Relaxed crystal structures

Ta2FeAl3 (Pbcm), relaxed in r2SCAN:
{"group": "Pbcm", "cell": {"a": 5, "b": 8.677, "c": 8.206}, "sites": [["Ta", "8e", 0.248, 0.0814, 0.0645], ["Fe", "4d", 0.0004, 0.3302, 0.25], ["Al", "4c", 0.7713, 0.25, 0], ["Al", "4d", 0.2315, 0.5738, 0.25], ["Al", "4d", 0.4894, 0.3318, 0.25]]}
